Relaxed structures from a DFT study of P on N's site in GaN (P63mc)

They can include metastable forms and reference structures, such as a clean host or a free molecule. Learned potentials proposed many of the starting structures, and made any amorphous part.

A periodic cell (Ga150N149P, charge +1, net moment 1 μB), relaxed in HSE06:
300
Lattice="15.9242 0 0 -7.9621 13.7908 0 0 0 15.534" pbc="T T T"
Ga 0 1.824 -0.001
Ga 3.181 1.839 0.001
Ga 12.743 1.839 0.001
Ga -1.613 4.539 0.003
Ga 1.612 4.539 0.003
Ga 7.962 4.602 -0.001
Ga -3.177 7.343 0.009
Ga 3.177 7.343 0.009
Ga 9.554 7.35 -0.001
Ga 6.37 7.35 -0.001
Ga -4.821 10.125 0.006
Ga 4.82 10.125 0.006
Ga 7.962 10.117 0.001
Ga -6.377 12.874 0
Ga -3.221 12.929 0.005
Ga 0 12.898 0.008
Ga 3.221 12.93 0.005
Ga 6.377 12.874 0
Ga -0.001 7.093 0.101
Ga -1.809 10.289 0.123
Ga 1.808 10.29 0.123
N 0 1.832 1.952
N 3.183 1.836 1.952
N 6.368 1.843 1.951
N 9.556 1.843 1.951
N 12.741 1.836 1.952
N -1.596 4.584 1.956
N 1.595 4.584 1.956
N 4.776 4.597 1.95
N 7.962 4.6 1.951
N 11.148 4.597 1.95
N 0 7.307 2.019
N -3.18 7.355 1.959
N 3.18 7.355 1.959
N 6.369 7.356 1.951
N 9.554 7.356 1.951
N -4.781 10.114 1.953
N -1.625 10.141 2.018
N 1.625 10.141 2.018
N 4.781 10.114 1.953
N 7.962 10.114 1.95
N -6.371 12.869 1.951
N -3.189 12.88 1.956
N 0 12.877 1.96
N 3.189 12.88 1.956
N 6.371 12.87 1.951
Ga 1.592 0.917 2.592
Ga 4.775 0.931 2.596
Ga 7.962 0.935 2.591
Ga 11.148 0.931 2.596
Ga 14.332 0.917 2.592
Ga 0 3.667 2.593
Ga 3.19 3.671 2.594
Ga 6.37 3.682 2.589
Ga 9.554 3.682 2.589
Ga 12.734 3.671 2.594
Ga -1.611 6.41 2.625
Ga 1.611 6.41 2.625
Ga 4.782 6.432 2.589
Ga 7.962 6.435 2.59
Ga 11.142 6.432 2.589
Ga -3.21 9.181 2.624
Ga 0 9.184 2.576
Ga 3.21 9.181 2.624
Ga 6.376 9.191 2.593
Ga 9.548 9.191 2.593
Ga -4.781 11.956 2.595
Ga -1.596 11.99 2.631
Ga 1.596 11.991 2.631
Ga 4.781 11.956 2.595
Ga 7.962 11.952 2.592
N 1.593 0.918 4.542
N 4.778 0.923 4.544
N 7.962 0.927 4.54
N 11.146 0.923 4.544
N 14.331 0.918 4.542
N 0 3.673 4.542
N 3.188 3.675 4.543
N 6.37 3.68 4.541
N 9.554 3.68 4.541
N 12.736 3.675 4.543
N 4.781 6.434 4.539
N 7.962 6.437 4.541
N 11.143 6.434 4.539
N 0 9.193 4.531
N 6.371 9.193 4.542
N 9.553 9.193 4.542
N -4.778 11.953 4.542
N 4.778 11.953 4.542
N 7.962 11.951 4.542
N -1.601 6.428 4.563
N 1.6 6.428 4.563
N -3.192 9.191 4.56
N 3.192 9.191 4.56
N -1.593 11.963 4.565
N 1.593 11.963 4.565
Ga 0 1.835 5.18
Ga 3.184 1.838 5.181
Ga 6.369 1.844 5.181
Ga 9.555 1.844 5.181
Ga 12.74 1.838 5.181
Ga -1.594 4.585 5.184
Ga 1.594 4.585 5.184
Ga 4.779 4.596 5.18
Ga 7.962 4.598 5.178
Ga 11.145 4.596 5.18
Ga -3.194 7.348 5.187
Ga 3.194 7.348 5.187
Ga 0 7.351 5.175
Ga 6.371 7.354 5.18
Ga 9.553 7.354 5.18
Ga -4.786 10.117 5.184
Ga -1.592 10.114 5.177
Ga 1.592 10.114 5.176
Ga 4.786 10.117 5.184
Ga 7.962 10.114 5.181
Ga -6.372 12.872 5.18
Ga -3.194 12.879 5.186
Ga 0 12.888 5.19
Ga 3.193 12.879 5.186
Ga 6.372 12.872 5.18
N 0 1.835 7.13
N 3.184 1.838 7.131
N 6.369 1.841 7.132
N 9.555 1.841 7.132
N 12.74 1.838 7.131
N -1.593 4.587 7.13
N 1.593 4.587 7.13
N 4.778 4.597 7.131
N 7.962 4.598 7.13
N 11.146 4.597 7.131
N -3.192 7.351 7.129
N 0 7.352 7.128
N 3.192 7.351 7.129
N 6.37 7.355 7.131
N 9.554 7.355 7.131
N -4.784 10.117 7.131
N -1.594 10.115 7.129
N 1.594 10.115 7.129
N 4.784 10.117 7.131
N 7.962 10.113 7.131
N -6.371 12.871 7.131
N -3.192 12.876 7.131
N 0 12.882 7.132
N 3.192 12.876 7.132
N 6.371 12.871 7.131
Ga -1.6 6.427 7.748
Ga 1.6 6.427 7.748
Ga -3.194 9.19 7.75
Ga 3.194 9.19 7.75
Ga -1.595 11.963 7.75
Ga 1.594 11.963 7.75
Ga 1.592 0.918 7.766
Ga 4.777 0.924 7.768
Ga 7.962 0.927 7.77
Ga 11.147 0.924 7.767
Ga 14.332 0.918 7.766
Ga 0 3.672 7.766
Ga 3.187 3.675 7.767
Ga 6.37 3.68 7.767
Ga 9.554 3.68 7.767
Ga 12.737 3.675 7.767
Ga 4.782 6.433 7.769
Ga 7.962 6.436 7.767
Ga 11.142 6.433 7.769
Ga 0 9.193 7.752
Ga 6.372 9.193 7.768
Ga 9.552 9.193 7.768
Ga -4.781 11.954 7.768
Ga 4.781 11.954 7.768
Ga 7.962 11.952 7.767
N 1.592 0.918 9.718
N 4.777 0.924 9.719
N 7.962 0.924 9.722
N 11.147 0.924 9.719
N 14.332 0.918 9.718
N 0 3.674 9.718
N 3.188 3.675 9.718
N 6.37 3.68 9.72
N 9.554 3.68 9.72
N 12.736 3.675 9.718
N -1.608 6.422 9.695
N 1.607 6.422 9.695
N 4.779 6.435 9.722
N 7.962 6.436 9.72
N 11.145 6.435 9.722
N -3.2 9.187 9.698
N 0 9.192 9.713
N 3.2 9.187 9.698
N 6.372 9.193 9.72
N 9.552 9.193 9.72
N -4.778 11.952 9.72
N -1.595 11.971 9.698
N 1.594 11.971 9.698
N 4.778 11.952 9.72
N 7.962 11.952 9.719
Ga -1.595 4.589 10.348
Ga 1.595 4.589 10.348
Ga 0 7.316 10.282
Ga -3.185 7.352 10.346
Ga 3.185 7.352 10.346
Ga -4.783 10.114 10.349
Ga -1.62 10.132 10.282
Ga 1.62 10.132 10.283
Ga 4.782 10.114 10.349
Ga -3.189 12.878 10.348
Ga 0 12.877 10.346
Ga 3.188 12.878 10.348
Ga 0 1.836 10.353
Ga 3.183 1.838 10.351
Ga 6.369 1.843 10.354
Ga 9.555 1.843 10.354
Ga 12.74 1.838 10.351
Ga 4.778 4.596 10.354
Ga 7.962 4.598 10.354
Ga 11.146 4.596 10.354
Ga 6.37 7.354 10.354
Ga 9.553 7.354 10.354
Ga 7.962 10.114 10.352
Ga -6.371 12.872 10.353
Ga 6.371 12.872 10.353
N 0 7.303 12.221
N -1.629 10.14 12.227
N 1.629 10.14 12.227
N 0 1.833 12.306
N 3.183 1.837 12.304
N 6.37 1.842 12.308
N 9.554 1.842 12.308
N 12.741 1.837 12.304
N -1.593 4.587 12.302
N 1.593 4.587 12.302
N 4.776 4.599 12.308
N 7.962 4.599 12.307
N 11.148 4.599 12.308
N -3.177 7.358 12.308
N 3.176 7.358 12.308
N 6.367 7.355 12.309
N 9.556 7.355 12.309
N -4.779 10.114 12.307
N 4.778 10.114 12.307
N 7.962 10.113 12.307
N -6.371 12.87 12.308
N -3.189 12.877 12.304
N 0 12.87 12.309
N 3.188 12.877 12.304
N 6.37 12.87 12.308
Ga 0 9.187 12.619
Ga 1.593 0.918 12.94
Ga 4.776 0.927 12.936
Ga 7.962 0.925 12.942
Ga 11.148 0.927 12.936
Ga 14.331 0.918 12.94
Ga 0 3.67 12.939
Ga 3.187 3.673 12.937
Ga 6.37 3.682 12.941
Ga 9.554 3.682 12.941
Ga 12.737 3.673 12.937
Ga -1.587 6.424 12.93
Ga 1.587 6.424 12.93
Ga 4.774 6.437 12.942
Ga 7.962 6.436 12.941
Ga 11.15 6.437 12.942
Ga -3.181 9.199 12.92
Ga 3.181 9.199 12.92
Ga 6.371 9.192 12.934
Ga 9.553 9.192 12.934
Ga -4.779 11.955 12.938
Ga -1.598 11.958 12.927
Ga 1.598 11.958 12.927
Ga 4.779 11.955 12.938
Ga 7.962 11.951 12.94
N 1.594 0.915 14.895
N 4.773 0.946 14.89
N 7.962 0.933 14.897
N 11.151 0.946 14.89
N 14.33 0.915 14.895
N 0 3.659 14.897
N 3.201 3.661 14.89
N 6.371 3.687 14.895
N 9.552 3.687 14.895
N 12.723 3.661 14.89
N -1.622 6.364 14.894
N 1.621 6.365 14.894
N 4.772 6.442 14.898
N 7.962 6.439 14.895
N 11.152 6.442 14.898
N -3.203 9.198 14.893
P 0 9.174 14.854
N 3.203 9.198 14.893
N 6.377 9.189 14.891
N 9.547 9.189 14.891
N 7.962 11.949 14.895
N -4.78 11.956 14.898
N -1.626 12.024 14.894
N 1.626 12.025 14.893
N 4.779 11.956 14.898
Ga 6.37 1.853 15.532
Ga 9.554 1.853 15.532
Ga 4.779 4.598 15.531
Ga 11.145 4.598 15.531

A periodic cell (Ga150N149P), relaxed in HSE06:
300
Lattice="15.9242 0 0 -7.9621 13.7908 0 0 0 15.534" pbc="T T T"
Ga -0.001 1.83 0
Ga 3.183 1.838 0.001
Ga 12.74 1.838 0.001
Ga -1.615 4.548 0.002
Ga 1.614 4.548 0.002
Ga 7.962 4.597 -0.001
Ga -3.183 7.357 0.001
Ga 3.182 7.357 0.001
Ga -4.832 10.119 0.002
Ga 4.831 10.119 0.002
Ga 7.962 10.115 0.001
Ga -6.378 12.876 0
Ga -3.217 12.916 0.002
Ga -0.001 12.869 0.001
Ga 3.216 12.916 0.002
Ga 6.377 12.876 0
Ga -0.001 7.12 0.086
Ga -1.797 10.231 0.086
Ga 1.796 10.231 0.086
N -0.001 1.835 1.953
N 3.182 1.838 1.954
N 6.368 1.84 1.952
N 9.555 1.84 1.952
N 12.741 1.838 1.954
N -1.597 4.585 1.957
N 1.596 4.585 1.957
N 4.777 4.595 1.952
N 7.962 4.597 1.953
N 11.146 4.595 1.952
N -0.001 7.306 2.017
N -3.185 7.356 1.958
N 3.183 7.356 1.958
N 6.371 7.356 1.952
N 9.552 7.356 1.952
N -4.791 10.116 1.957
N -1.635 10.138 2.017
N 1.634 10.138 2.017
N 4.79 10.116 1.957
N 7.961 10.116 1.954
N -6.373 12.873 1.953
N -3.194 12.882 1.957
N -0.001 12.871 1.958
N 3.193 12.882 1.957
N 6.372 12.873 1.953
Ga 1.591 0.919 2.591
Ga 4.774 0.927 2.593
Ga 7.962 0.924 2.586
Ga 11.149 0.927 2.593
Ga 14.332 0.919 2.591
Ga -0.001 3.672 2.591
Ga 3.189 3.672 2.593
Ga 6.37 3.678 2.588
Ga 9.553 3.678 2.588
Ga 12.734 3.672 2.593
Ga -1.611 6.417 2.617
Ga 1.61 6.417 2.617
Ga 4.78 6.434 2.586
Ga 7.962 6.435 2.588
Ga 11.143 6.434 2.586
Ga -3.211 9.188 2.617
Ga -0.001 9.194 2.554
Ga 3.209 9.188 2.617
Ga 6.376 9.192 2.593
Ga 9.547 9.192 2.593
Ga -4.783 11.955 2.591
Ga -1.601 11.977 2.617
Ga 1.599 11.977 2.617
Ga 4.782 11.955 2.591
Ga 7.962 11.953 2.591
N 1.592 0.92 4.543
N 4.776 0.923 4.544
N 7.962 0.925 4.539
N 11.147 0.923 4.544
N 14.331 0.92 4.543
N -0.001 3.675 4.543
N 3.187 3.676 4.544
N 6.37 3.678 4.541
N 9.553 3.678 4.541
N 12.736 3.676 4.544
N 4.782 6.433 4.539
N 7.962 6.435 4.541
N 11.141 6.433 4.539
N -0.001 9.194 4.524
N 6.372 9.192 4.544
N 9.55 9.192 4.544
N -4.78 11.954 4.543
N 4.779 11.954 4.543
N 7.961 11.952 4.543
N -1.602 6.429 4.56
N 1.601 6.429 4.56
N -3.196 9.19 4.56
N 3.195 9.19 4.56
N -1.595 11.964 4.56
N 1.594 11.964 4.56
Ga -0.001 1.837 5.179
Ga 3.184 1.839 5.181
Ga 6.37 1.841 5.179
Ga 9.553 1.841 5.179
Ga 12.739 1.839 5.181
Ga -1.595 4.588 5.182
Ga 1.593 4.588 5.182
Ga 4.779 4.596 5.179
Ga 7.961 4.597 5.178
Ga 11.144 4.596 5.179
Ga -3.195 7.35 5.183
Ga 3.194 7.35 5.183
Ga -0.001 7.356 5.167
Ga 6.371 7.354 5.179
Ga 9.552 7.354 5.179
Ga -4.786 10.116 5.182
Ga -1.593 10.113 5.167
Ga 1.591 10.113 5.167
Ga 4.785 10.116 5.182
Ga 7.961 10.114 5.181
Ga -6.372 12.873 5.179
Ga -3.192 12.877 5.182
Ga -0.001 12.883 5.183
Ga 3.191 12.877 5.182
Ga 6.371 12.872 5.179
N -0.001 1.837 7.131
N 3.184 1.839 7.132
N 6.369 1.84 7.131
N 9.554 1.84 7.131
N 12.739 1.839 7.132
N -1.594 4.589 7.13
N 1.592 4.589 7.13
N 4.778 4.597 7.131
N 7.962 4.597 7.131
N 11.145 4.597 7.131
N -3.193 7.351 7.128
N -0.001 7.352 7.123
N 3.192 7.351 7.128
N 6.37 7.355 7.131
N 9.553 7.355 7.131
N -4.785 10.117 7.13
N -1.595 10.115 7.123
N 1.594 10.115 7.123
N 4.784 10.117 7.13
N 7.962 10.114 7.132
N -6.372 12.873 7.131
N -3.192 12.876 7.13
N -0.001 12.88 7.128
N 3.191 12.876 7.13
N 6.371 12.873 7.131
Ga -1.599 6.43 7.748
Ga 1.598 6.43 7.748
Ga -3.193 9.191 7.748
Ga -0.001 9.194 7.749
Ga 3.192 9.191 7.748
Ga -1.595 11.961 7.748
Ga 1.593 11.961 7.748
Ga 1.591 0.919 7.767
Ga 4.776 0.922 7.768
Ga 7.962 0.924 7.77
Ga 11.147 0.922 7.768
Ga 14.332 0.919 7.767
Ga -0.001 3.674 7.767
Ga 3.186 3.676 7.768
Ga 6.37 3.678 7.768
Ga 9.553 3.678 7.768
Ga 12.737 3.676 7.768
Ga 4.78 6.434 7.77
Ga 7.962 6.435 7.768
Ga 11.143 6.434 7.77
Ga 6.371 9.193 7.768
Ga 9.552 9.193 7.768
Ga -4.781 11.954 7.767
Ga 4.78 11.954 7.767
Ga 7.961 11.953 7.767
N 1.591 0.919 9.719
N 4.777 0.923 9.719
N 7.962 0.922 9.722
N 11.147 0.923 9.719
N 14.332 0.919 9.719
N -0.001 3.676 9.718
N 3.187 3.676 9.719
N 6.37 3.678 9.72
N 9.553 3.678 9.72
N 12.736 3.676 9.719
N -1.607 6.425 9.695
N 1.606 6.425 9.695
N 4.779 6.435 9.722
N 7.962 6.435 9.72
N 11.144 6.435 9.722
N -3.202 9.187 9.695
N -0.001 9.194 9.706
N 3.201 9.187 9.695
N 6.372 9.192 9.719
N 9.551 9.192 9.719
N -4.779 11.953 9.718
N -1.595 11.97 9.695
N 1.594 11.97 9.695
N 4.778 11.953 9.718
N 7.961 11.953 9.719
Ga -0.001 7.324 10.291
Ga -3.185 7.356 10.35
Ga 3.184 7.356 10.35
Ga -1.62 10.129 10.291
Ga 1.619 10.129 10.291
Ga -0.001 12.871 10.35
Ga -0.001 1.838 10.355
Ga 3.184 1.839 10.354
Ga 6.369 1.84 10.357
Ga 9.554 1.84 10.357
Ga 12.739 1.839 10.354
Ga -1.595 4.593 10.351
Ga 1.594 4.593 10.351
Ga 4.778 4.597 10.357
Ga 7.962 4.597 10.356
Ga 11.145 4.597 10.357
Ga 6.37 7.355 10.357
Ga 9.553 7.355 10.357
Ga -4.782 10.114 10.351
Ga 4.781 10.114 10.351
Ga 7.961 10.114 10.354
Ga -6.371 12.872 10.355
Ga -3.188 12.875 10.351
Ga 3.187 12.875 10.351
Ga 6.37 12.872 10.355
N -0.001 7.308 12.224
N -1.634 10.137 12.224
N 1.633 10.137 12.224
N -0.001 1.837 12.307
N 3.183 1.838 12.305
N 6.37 1.839 12.309
N 9.553 1.839 12.309
N 12.74 1.838 12.305
N -1.594 4.59 12.303
N 1.593 4.59 12.303
N 4.777 4.598 12.309
N 7.962 4.597 12.308
N 11.146 4.598 12.309
N -3.18 7.359 12.309
N 3.179 7.359 12.309
N 6.368 7.354 12.309
N 9.555 7.354 12.309
N -4.784 10.116 12.303
N 4.783 10.116 12.303
N 7.962 10.115 12.305
N -6.372 12.873 12.307
N -3.19 12.876 12.303
N -0.001 12.865 12.309
N 3.189 12.876 12.303
N 6.371 12.873 12.307
Ga -0.001 9.194 12.661
Ga 1.592 0.92 12.942
Ga 4.775 0.922 12.94
Ga 7.961 0.916 12.946
Ga 11.148 0.922 12.94
Ga 14.331 0.92 12.942
Ga -0.001 3.675 12.942
Ga 3.186 3.675 12.94
Ga 6.37 3.678 12.944
Ga 9.553 3.678 12.944
Ga 12.737 3.675 12.94
Ga -1.587 6.431 12.938
Ga 1.586 6.431 12.938
Ga 4.773 6.438 12.946
Ga 7.961 6.435 12.944
Ga 11.15 6.438 12.946
Ga -3.186 9.202 12.938
Ga 3.185 9.202 12.938
Ga 6.372 9.194 12.94
Ga 9.551 9.194 12.94
Ga -1.6 11.949 12.938
Ga 1.599 11.949 12.938
Ga -4.78 11.954 12.942
Ga 4.779 11.954 12.942
Ga 7.962 11.952 12.942
N 1.592 0.919 14.897
N 4.77 0.943 14.892
N 7.961 0.921 14.899
N 11.154 0.943 14.892
N 14.331 0.919 14.897
N -0.001 3.664 14.899
N 3.201 3.66 14.892
N 6.372 3.679 14.897
N 9.551 3.679 14.897
N 12.722 3.66 14.892
N -1.627 6.365 14.896
N 1.626 6.365 14.896
N 4.778 6.435 14.899
N 7.962 6.433 14.897
N 11.145 6.435 14.899
N -3.264 9.2 14.896
P -0.001 9.194 14.877
N 3.263 9.2 14.896
N 6.393 9.189 14.892
N 9.53 9.189 14.892
N -4.79 11.959 14.899
N -1.638 12.017 14.896
N 1.637 12.017 14.896
N 4.789 11.959 14.899
N 7.962 11.953 14.897
Ga 6.37 1.842 15.531
Ga 9.553 1.842 15.531
Ga 4.78 4.596 15.531
Ga 11.143 4.596 15.531
Ga 6.371 7.353 15.531
Ga 9.552 7.353 15.531

A periodic cell (Ga150N149P, charge +1, net moment 1 μB), relaxed in DD-r2SCAN (18.4% exact exchange):
300
Lattice="15.8551 0 0 -7.9275 13.7309 0 0 0 15.4707" pbc="T T T"
Ga -0.001 1.816 0
Ga 3.167 1.831 0.001
Ga 12.687 1.831 0.001
Ga -1.606 4.519 0.003
Ga 1.605 4.519 0.003
Ga 7.927 4.582 -0.001
Ga -3.164 7.311 0.009
Ga 3.163 7.311 0.009
Ga 6.342 7.318 -0.001
Ga 9.512 7.318 -0.001
Ga -4.8 10.081 0.006
Ga 4.799 10.081 0.006
Ga 7.927 10.072 0.001
Ga -6.35 12.818 0
Ga -0.001 12.843 0.008
Ga 6.349 12.818 0
Ga -3.208 12.873 0.006
Ga 3.206 12.874 0.006
Ga -0.001 7.063 0.102
Ga -1.802 10.245 0.124
Ga 1.8 10.246 0.124
N -0.001 1.824 1.943
N 3.168 1.828 1.944
N 6.34 1.835 1.942
N 9.514 1.835 1.942
N 12.685 1.828 1.944
N -1.589 4.564 1.948
N 1.588 4.564 1.948
N 4.754 4.577 1.942
N 7.927 4.58 1.943
N 11.099 4.577 1.942
N 6.341 7.324 1.942
N 9.513 7.324 1.942
N -4.761 10.07 1.945
N 4.759 10.07 1.945
N 7.927 10.07 1.942
N -6.344 12.813 1.943
N -3.176 12.824 1.948
N 3.175 12.824 1.948
N 6.342 12.813 1.943
N -3.167 7.323 1.951
N -0.001 7.275 2.012
N 3.166 7.323 1.951
N -1.618 10.097 2.01
N 1.617 10.097 2.011
N -0.001 12.821 1.952
Ga 1.584 0.913 2.581
Ga 4.754 0.927 2.585
Ga 7.927 0.931 2.58
Ga 11.099 0.927 2.585
Ga 14.269 0.913 2.581
Ga -0.001 3.651 2.583
Ga 3.176 3.655 2.584
Ga 6.342 3.666 2.579
Ga 9.512 3.666 2.579
Ga 12.678 3.655 2.584
Ga -1.605 6.382 2.614
Ga 1.604 6.382 2.614
Ga 4.761 6.404 2.579
Ga 7.927 6.408 2.579
Ga 11.093 6.404 2.579
Ga -3.197 9.141 2.614
Ga -0.001 9.144 2.569
Ga 3.196 9.141 2.614
Ga 6.348 9.151 2.583
Ga 9.506 9.151 2.583
Ga -4.761 11.904 2.584
Ga -1.589 11.938 2.621
Ga 1.588 11.939 2.621
Ga 4.759 11.904 2.584
Ga 7.927 11.9 2.581
N 1.586 0.914 4.523
N 4.756 0.919 4.525
N 7.927 0.923 4.522
N 11.097 0.919 4.525
N 14.268 0.914 4.523
N -0.001 3.657 4.524
N 3.173 3.659 4.524
N 6.342 3.664 4.522
N 9.512 3.664 4.522
N 12.68 3.659 4.524
N -1.594 6.4 4.544
N 1.593 6.4 4.544
N 4.76 6.406 4.52
N 7.927 6.409 4.522
N 11.094 6.406 4.52
N -3.179 9.151 4.542
N -0.001 9.153 4.514
N 3.177 9.151 4.542
N 6.343 9.153 4.523
N 9.511 9.153 4.523
N -4.758 11.901 4.524
N -1.586 11.911 4.547
N 1.585 11.911 4.547
N 4.756 11.901 4.524
N 7.927 11.899 4.523
Ga -0.001 1.826 5.159
Ga 3.169 1.83 5.16
Ga 6.341 1.836 5.16
Ga 9.513 1.836 5.16
Ga 12.684 1.83 5.16
Ga -1.588 4.564 5.163
Ga 1.586 4.564 5.163
Ga 4.758 4.576 5.159
Ga 7.927 4.578 5.157
Ga 11.096 4.576 5.159
Ga -3.181 7.316 5.166
Ga -0.001 7.319 5.155
Ga 3.18 7.316 5.166
Ga 6.343 7.322 5.159
Ga 9.511 7.322 5.159
Ga -4.766 10.073 5.164
Ga -1.586 10.07 5.156
Ga 1.585 10.07 5.156
Ga 4.764 10.073 5.164
Ga 7.927 10.07 5.16
Ga -6.345 12.816 5.159
Ga -3.18 12.823 5.165
Ga -0.001 12.832 5.17
Ga 3.179 12.823 5.165
Ga 6.343 12.816 5.159
N -0.001 1.827 7.101
N 3.17 1.83 7.102
N 6.341 1.833 7.102
N 9.513 1.833 7.102
N 12.684 1.83 7.102
N -1.587 4.567 7.101
N 1.585 4.567 7.101
N 4.756 4.577 7.102
N 7.927 4.578 7.101
N 11.097 4.577 7.102
N -3.179 7.319 7.1
N -0.001 7.32 7.099
N 3.177 7.319 7.1
N 6.342 7.323 7.102
N 9.512 7.323 7.102
N -4.764 10.073 7.101
N -1.588 10.071 7.1
N 1.587 10.071 7.1
N 4.762 10.073 7.101
N 7.927 10.069 7.102
N -6.344 12.815 7.101
N -3.179 12.82 7.102
N -0.001 12.826 7.103
N 3.177 12.82 7.102
N 6.343 12.815 7.101
Ga 1.584 0.914 7.735
Ga 4.755 0.92 7.736
Ga 7.927 0.923 7.739
Ga 11.098 0.92 7.736
Ga 14.269 0.914 7.735
Ga -0.001 3.656 7.735
Ga 3.173 3.659 7.736
Ga 6.342 3.664 7.736
Ga 9.512 3.664 7.736
Ga 12.681 3.659 7.736
Ga -1.594 6.399 7.717
Ga 1.593 6.399 7.717
Ga 4.76 6.405 7.738
Ga 7.927 6.408 7.735
Ga 11.093 6.405 7.738
Ga -3.181 9.15 7.719
Ga -0.001 9.152 7.721
Ga 3.18 9.15 7.719
Ga 6.344 9.153 7.736
Ga 9.51 9.153 7.736
Ga -4.761 11.902 7.736
Ga -1.588 11.911 7.719
Ga 1.587 11.911 7.719
Ga 4.759 11.902 7.736
Ga 7.927 11.9 7.735
N 1.585 0.914 9.679
N 4.756 0.92 9.679
N 7.927 0.921 9.683
N 11.098 0.92 9.679
N 14.269 0.914 9.679
N -0.001 3.658 9.678
N 3.174 3.659 9.679
N 6.342 3.664 9.68
N 9.512 3.664 9.68
N 12.68 3.659 9.679
N -1.601 6.394 9.655
N 1.6 6.394 9.655
N 4.758 6.407 9.682
N 7.927 6.408 9.68
N 11.096 6.407 9.682
N -3.187 9.147 9.659
N 3.186 9.147 9.659
N -0.001 9.152 9.674
N 6.344 9.153 9.681
N 9.51 9.153 9.681
N -4.758 11.9 9.68
N -1.588 11.919 9.658
N 1.587 11.919 9.658
N 4.756 11.9 9.68
N 7.927 11.9 9.68
Ga -0.001 7.284 10.241
Ga -1.614 10.087 10.241
Ga 1.612 10.087 10.241
Ga -0.001 1.827 10.311
Ga 3.169 1.83 10.31
Ga 6.341 1.835 10.312
Ga 9.513 1.835 10.312
Ga 12.685 1.83 10.31
Ga -1.589 4.568 10.306
Ga 1.587 4.568 10.306
Ga 4.757 4.576 10.312
Ga 7.927 4.578 10.312
Ga 11.097 4.576 10.312
Ga -3.172 7.32 10.304
Ga 3.17 7.32 10.304
Ga 6.342 7.322 10.312
Ga 9.511 7.322 10.312
Ga -4.762 10.07 10.307
Ga 4.761 10.07 10.307
Ga 7.927 10.07 10.31
Ga -6.344 12.816 10.311
Ga -3.175 12.822 10.307
Ga -0.001 12.821 10.304
Ga 3.174 12.822 10.307
Ga 6.343 12.816 10.311
N -0.001 7.271 12.171
N -1.623 10.096 12.177
N 1.621 10.096 12.177
N -0.001 1.825 12.256
N 3.168 1.829 12.253
N 6.342 1.834 12.258
N 9.512 1.834 12.258
N 12.685 1.829 12.253
N -1.587 4.567 12.252
N 1.586 4.567 12.252
N 4.755 4.579 12.258
N 7.927 4.579 12.257
N 11.099 4.579 12.258
N -3.163 7.326 12.258
N 3.162 7.326 12.258
N 6.339 7.323 12.258
N 9.514 7.323 12.258
N -4.759 10.07 12.257
N 4.757 10.07 12.257
N 7.927 10.069 12.256
N -6.343 12.814 12.257
N -3.176 12.821 12.254
N -0.001 12.815 12.259
N 3.174 12.821 12.254
N 6.342 12.814 12.257
Ga -0.001 9.147 12.568
Ga 1.585 0.914 12.888
Ga 4.755 0.923 12.883
Ga 7.927 0.921 12.889
Ga 11.099 0.923 12.883
Ga 14.269 0.914 12.888
Ga -0.001 3.653 12.886
Ga 3.173 3.657 12.884
Ga 6.342 3.666 12.889
Ga 9.512 3.666 12.889
Ga 12.681 3.657 12.884
Ga -1.581 6.395 12.878
Ga 1.579 6.395 12.877
Ga 4.753 6.409 12.889
Ga 7.927 6.408 12.889
Ga 11.101 6.409 12.889
Ga -3.168 9.159 12.868
Ga 3.167 9.159 12.868
Ga 6.343 9.152 12.882
Ga 9.51 9.152 12.882
Ga -4.759 11.903 12.885
Ga -1.592 11.906 12.874
Ga 1.591 11.906 12.874
Ga 4.757 11.903 12.885
Ga 7.927 11.899 12.887
N 1.587 0.911 14.834
N 4.752 0.942 14.829
N 7.927 0.93 14.836
N 11.102 0.942 14.829
N 14.267 0.911 14.834
N -0.001 3.643 14.836
N 3.186 3.645 14.829
N 12.667 3.645 14.829
N 6.343 3.671 14.834
N 9.511 3.671 14.834
N -1.615 6.337 14.834
N 1.614 6.337 14.834
N 4.751 6.414 14.837
N 7.927 6.411 14.835
N 11.103 6.413 14.837
P 0 9.134 14.793
N 6.349 9.149 14.83
N 9.505 9.149 14.83
N -3.189 9.158 14.833
N 3.188 9.159 14.833
N -4.759 11.904 14.837
N 4.758 11.904 14.837
N 7.927 11.897 14.834
N -1.619 11.972 14.833
N 1.618 11.972 14.833
Ga 6.341 1.845 15.469
Ga 9.512 1.845 15.469
Ga 4.758 4.578 15.468
Ga 11.096 4.578 15.468
